Relaxed crystal structures

Cu2HgGeSe2S2 (C2), relaxed in r2SCAN+rVV10:
{"group": "C2", "cell": {"a": 12.044, "b": 5.617, "c": 5.628, "beta": 117.15}, "sites": [["Cu", "4c", 0.2502, 0, 0.2798], ["Hg", "2a", 0, 0.5035, 0], ["Ge", "2b", 0, 0.0183, 0.5], ["Se", "4c", 0.1402, 0.7806, 0.8657], ["S", "4c", 0.1324, 0.2349, 0.4031]]}

Cu2BeGeSe4 (I-42m), relaxed in r2SCAN+rVV10:
{"group": "I-42m", "cell": {"a": 5.359, "c": 11.167}, "sites": [["Cu", "4d", 0, 0.5, 0.25], ["Be", "2a", 0, 0, 0], ["Ge", "2b", 0, 0, 0.5], ["Se", "8i", 0.2378, 0.2378, 0.1227]]}

SrAg2GeTe4 (I222), relaxed in r2SCAN+rVV10:
{"group": "I222", "cell": {"a": 7.548, "b": 7.662, "c": 8.424}, "sites": [["Ag", "4i", 0, 0, 0.3252], ["Sr", "2b", 0.5, 0, 0], ["Ge", "2d", 0, 0.5, 0], ["Te", "8k", 0.1995, 0.2999, 0.8268]]}
